Relaxed structures: Immm V3B4(001) on Pm-3m SrTiO3(100)

8 cells of V3B4(001) on 5 of SrTiO3(100), with [1-10] along [012]; the film is strained by +4.0% and +2.1% in the plane and −0.9% along its normal. The learned potential PET-MAD placed the film on the substrate, for up to three pairs of terminations. DFT then relaxed up to 6 Å on each side of the interface, with the rest of the substrate held and the rest of the film rigid, and the same atoms of each slab alone.

The strained slab of Immm V3B4(001) alone (64 B and 48 V atoms), relaxed in r2SCAN+rVV10:
112
Lattice="3.902 7.804 0 -7.804 3.902 0 0 0 25.6" pbc="T T F"
V -0.404 1.53 7.188
V -4.306 3.482 7.188
V -1.381 4.459 7.188
V 1.547 5.433 7.188
V -5.282 6.409 7.188
V -2.355 7.383 7.188
V 0.571 8.36 7.188
V -3.332 10.312 7.188
B -2.355 2.507 7.755
B 0.571 3.482 7.755
B -6.257 4.458 7.755
B -3.331 5.433 7.755
B -0.404 6.409 7.755
B 2.522 7.384 7.755
B -4.306 8.36 7.755
B -1.38 9.335 7.755
B -1.868 1.044 8.663
B -5.77 2.995 8.663
B -2.843 3.97 8.663
B 0.083 4.946 8.663
B -6.745 5.921 8.663
B -3.819 6.897 8.663
B -0.892 7.872 8.663
B -4.794 9.823 8.663
V -3.819 2.019 9.564
V -0.892 2.995 9.564
V -7.721 3.97 9.564
V -4.794 4.946 9.564
V -1.868 5.921 9.564
V 1.059 6.897 9.564
V -5.77 7.872 9.564
V -2.843 8.848 9.564
B -1.868 1.044 10.405
B -5.77 2.995 10.405
B -2.843 3.97 10.405
B 0.083 4.946 10.405
B -6.745 5.921 10.405
B -3.819 6.897 10.405
B -0.892 7.872 10.405
B -4.794 9.823 10.405
B -2.356 2.507 11.325
B 0.571 3.482 11.325
B -6.258 4.458 11.325
B -3.331 5.433 11.325
B -0.405 6.409 11.325
B 2.522 7.384 11.325
B -4.307 8.36 11.325
B -1.38 9.335 11.325
V -0.404 1.531 11.975
V -4.306 3.482 11.975
V -1.38 4.458 11.975
V 1.546 5.433 11.975
V -5.282 6.409 11.975
V -2.355 7.384 11.975
V 0.571 8.36 11.975
V -3.331 10.311 11.975
V -2.357 2.507 13.62
V 0.57 3.482 13.62
V -6.259 4.458 13.62
V -3.332 5.433 13.62
V -0.406 6.409 13.62
V 2.521 7.384 13.62
V -4.308 8.36 13.62
V -1.381 9.335 13.62
B -0.406 1.531 14.272
B -4.308 3.482 14.272
B -1.381 4.457 14.272
B 1.545 5.433 14.272
B -5.283 6.408 14.272
B -2.357 7.384 14.272
B 0.57 8.359 14.272
B -3.332 10.31 14.272
B -3.82 2.018 15.192
B -0.894 2.994 15.192
B -7.722 3.97 15.192
B -4.795 4.945 15.192
B -1.869 5.92 15.192
B 1.057 6.896 15.192
B -5.771 7.871 15.192
B -2.845 8.847 15.192
V -1.869 1.043 16.031
V -5.771 2.994 16.031
V -2.844 3.969 16.031
V 0.082 4.944 16.031
V -6.746 5.92 16.031
V -3.82 6.895 16.031
V -0.893 7.871 16.031
V -4.795 9.822 16.031
B -3.822 2.018 16.917
B -0.895 2.994 16.917
B -7.724 3.969 16.917
B -4.797 4.945 16.917
B -1.871 5.92 16.917
B 1.056 6.896 16.917
B -5.773 7.871 16.917
B -2.846 8.847 16.917
B -0.407 1.528 17.87
B -4.309 3.478 17.87
B -1.383 4.454 17.87
B 1.544 5.429 17.87
B -5.285 6.405 17.87
B -2.358 7.38 17.87
B 0.568 8.356 17.87
B -3.334 10.307 17.87
V -2.359 2.505 18.367
V 0.568 3.481 18.367
V -6.261 4.456 18.367
V -3.334 5.432 18.367
V -0.408 6.407 18.367
V 2.519 7.383 18.367
V -4.31 8.358 18.367
V -1.383 9.334 18.367

The interface (64 B, 75 O, 25 Sr, 25 Ti and 48 V atoms), relaxed in r2SCAN+rVV10:
237
Lattice="3.902 7.804 0 -7.804 3.902 0 0 0 44.8" pbc="T T F"
O -3.856 1.98 6.949
O 0.046 1.979 6.949
O -5.815 3.937 6.942
O -1.913 3.937 6.942
O -3.856 5.881 6.949
O 0.046 5.881 6.949
O -5.815 7.839 6.942
O -1.913 7.839 6.942
O 1.989 7.839 6.942
O -3.856 9.783 6.949
Ti -2.012 1.904 7.036
Ti -5.914 5.806 7.036
Ti -2.012 5.806 7.036
Ti 1.89 5.806 7.036
Ti -2.012 9.708 7.036
Sr -3.937 3.886 8.777
Sr -0.035 3.886 8.777
Sr -3.937 7.787 8.777
Sr -0.035 7.787 8.777
Sr 3.867 7.787 8.777
O -1.932 1.957 8.877
O -5.834 5.859 8.877
O -1.932 5.859 8.877
O 1.97 5.859 8.877
O -1.932 9.761 8.877
Ti -1.994 1.948 10.845
O -3.88 1.952 10.827
O 0.022 1.952 10.827
O -5.825 3.902 10.828
O -1.923 3.902 10.828
Ti -5.896 5.85 10.845
Ti -1.994 5.85 10.845
Ti 1.908 5.85 10.845
O -3.88 5.854 10.827
O 0.022 5.854 10.827
O -5.825 7.804 10.828
O -1.923 7.804 10.828
O 1.979 7.804 10.828
O -3.88 9.756 10.827
Ti -1.994 9.752 10.845
Sr 0 0 12.766
O -1.951 1.951 12.766
Sr -3.902 3.902 12.766
Sr 0 3.902 12.766
O -5.853 5.853 12.766
O -1.951 5.853 12.766
O 1.951 5.853 12.766
Sr -3.902 7.804 12.766
Sr 0 7.804 12.766
O -1.951 9.755 12.766
O -3.902 1.951 14.717
Ti -1.951 1.951 14.717
O 0 1.951 14.717
O -5.853 3.902 14.717
O -1.951 3.902 14.717
O 1.951 3.902 14.717
Ti -5.853 5.853 14.717
O -3.902 5.853 14.717
Ti -1.951 5.853 14.717
O 0 5.853 14.717
Ti 1.951 5.853 14.717
O -1.951 7.804 14.717
O 1.951 7.804 14.717
O -3.902 9.755 14.717
Ti -1.951 9.755 14.717
Sr 0 0 16.668
O -1.951 1.951 16.668
Sr -3.902 3.902 16.668
Sr 0 3.902 16.668
O -5.853 5.853 16.668
O -1.951 5.853 16.668
O 1.951 5.853 16.668
Sr -3.902 7.804 16.668
Sr 0 7.804 16.668
O -1.951 9.755 16.668
O -3.902 1.951 18.619
Ti -1.951 1.951 18.619
O 0 1.951 18.619
O -5.853 3.902 18.619
O -1.951 3.902 18.619
O 1.951 3.902 18.619
Ti -5.853 5.853 18.619
O -3.902 5.853 18.619
Ti -1.951 5.853 18.619
O 0 5.853 18.619
Ti 1.951 5.853 18.619
O -1.951 7.804 18.619
O 1.951 7.804 18.619
O -3.902 9.755 18.619
Ti -1.951 9.755 18.619
Sr -0.008 0.02 20.489
Sr -3.893 3.922 20.498
Sr 0.002 3.901 20.504
Sr -3.942 7.778 20.496
Sr 0.018 7.786 20.487
O -1.961 1.91 20.562
O -5.815 5.829 20.609
O -1.99 5.941 20.641
O 1.985 5.865 20.624
O -2.03 9.699 20.649
Ti -1.937 1.938 22.436
O -0.003 1.956 22.437
O -1.97 3.889 22.426
O 1.943 3.929 22.517
Ti -5.862 5.872 22.522
Ti -1.984 5.86 22.532
Ti 1.935 5.864 22.513
O 1.986 7.797 22.536
Ti -1.962 9.727 22.476
O -0.009 9.697 22.483
O -5.845 3.872 22.642
O -3.929 5.867 22.624
O -0.025 5.888 22.557
O -2.001 7.809 22.829
O -3.901 9.758 22.778
Sr 0.03 0.159 24.223
Sr -3.815 3.78 24.15
Sr -0.104 3.888 24.166
Sr 0.134 7.831 24.218
Sr -4.117 7.79 24.312
O -1.816 1.893 24.619
O -6.09 6.12 24.66
O -2.072 5.378 24.762
O 1.682 5.902 24.822
O -1.276 9.888 25.123
V -1.606 1.814 26.544
V -2.416 4.924 26.585
V 0.638 5.696 26.604
V -6.305 6.514 26.583
V -5.45 3.521 26.719
V -0.746 8.88 26.735
V 3.209 6.553 26.762
V -3.433 7.599 26.913
B 0.361 0.748 27.232
B -0.487 3.739 27.207
B -3.401 2.833 27.331
B -4.426 5.634 27.297
B -1.421 6.742 27.338
B 1.338 7.699 27.298
B -5.428 8.511 27.345
B -2.648 9.56 27.433
B -0.069 2.253 28.117
B -0.977 5.217 28.141
B -3.952 4.228 28.194
B -4.96 7.084 28.24
B 0.902 9.134 28.19
B -3.051 11.051 28.216
B 1.862 6.168 28.253
B -2.008 8.132 28.296
V -1.995 3.26 29.063
V 0.897 4.203 29.083
V -5.936 5.176 29.082
V -2.985 6.175 29.12
V -0.061 7.159 29.114
V 2.848 8.129 29.078
V -1.034 10.076 29.132
V -4.002 9.087 29.154
B -0.071 2.267 29.903
B -3.961 4.223 29.943
B -1.026 5.195 29.918
B 0.915 9.11 29.938
B 1.868 6.167 29.96
B -4.965 7.126 29.964
B -2.009 8.123 29.993
B -3.009 11.054 29.956
B -0.553 3.73 30.846
B -3.473 2.763 30.866
B -7.392 4.713 30.857
B -4.462 5.674 30.871
B -1.524 6.648 30.873
B 1.396 7.643 30.867
B -5.449 8.601 30.878
B -2.512 9.591 30.888
V -1.533 1.781 31.518
V -5.435 3.732 31.518
V -2.508 4.707 31.518
V 0.418 5.683 31.518
V -6.41 6.658 31.518
V -3.484 7.634 31.518
V -0.557 8.609 31.518
V -4.459 10.56 31.518
V -3.485 2.756 33.163
V -0.559 3.731 33.163
V -7.387 4.707 33.163
V -4.461 5.682 33.163
V -1.534 6.658 33.163
V 1.392 7.633 33.163
V -5.436 8.609 33.163
V -2.51 9.584 33.163
B -1.534 1.78 33.815
B -5.436 3.731 33.815
B -2.51 4.706 33.815
B 0.417 5.682 33.815
B -6.412 6.657 33.815
B -3.485 7.633 33.815
B -0.559 8.608 33.815
B -4.461 10.559 33.815
B -2.022 3.243 34.734
B 0.905 4.219 34.734
B -5.924 5.194 34.734
B -2.998 6.17 34.734
B -0.071 7.145 34.734
B 2.856 8.121 34.734
B -3.973 9.096 34.734
B -1.046 10.072 34.734
V -0.071 2.267 35.573
V -3.973 4.218 35.573
V -1.046 5.194 35.573
V 1.88 6.169 35.573
V -4.948 7.145 35.573
V -2.022 8.12 35.573
V 0.905 9.096 35.573
V -2.997 11.047 35.573
B -2.024 3.243 36.459
B 0.903 4.219 36.459
B -5.926 5.194 36.459
B -2.999 6.17 36.459
B -0.073 7.145 36.459
B 2.854 8.121 36.459
B -3.975 9.096 36.459
B -1.048 10.072 36.459
B -1.536 1.777 37.413
B -5.438 3.728 37.413
B -2.511 4.703 37.413
B 0.415 5.679 37.413
B -6.413 6.654 37.413
B -3.487 7.63 37.413
B -0.56 8.605 37.413
B -4.462 10.556 37.413
V -3.487 2.755 37.909
V -0.561 3.73 37.909
V -7.389 4.706 37.909
V -4.463 5.681 37.909
V -1.536 6.657 37.909
V 1.39 7.632 37.909
V -5.438 8.608 37.909
V -2.512 9.583 37.909
